Relaxed crystal structures

YIn(AsO4)2 (I-4m2), relaxed in r2SCAN:
{"group": "I-4m2", "cell": {"a": 6.975, "c": 6.228}, "sites": [["Y", "2a", 0, 0, 0], ["In", "2c", 0, 0.5, 0.25], ["As", "2b", 0, 0, 0.5], ["As", "2d", 0, 0.5, 0.75], ["O", "8i", 0.1842, 0, 0.6769], ["O", "8i", 0.3198, 0, 0.0698]]}

LiIn(CO3)2 (R-3), relaxed in r2SCAN:
{"group": "R-3", "cell": {"a": 4.737, "c": 15.31}, "sites": [["In", "3a", 0, 0, 0], ["Li", "3b", 0, 0, 0.5], ["C", "6c", 0, 0, 0.2512], ["O", "18f", 0.2675, -0.0073, 0.251]]}
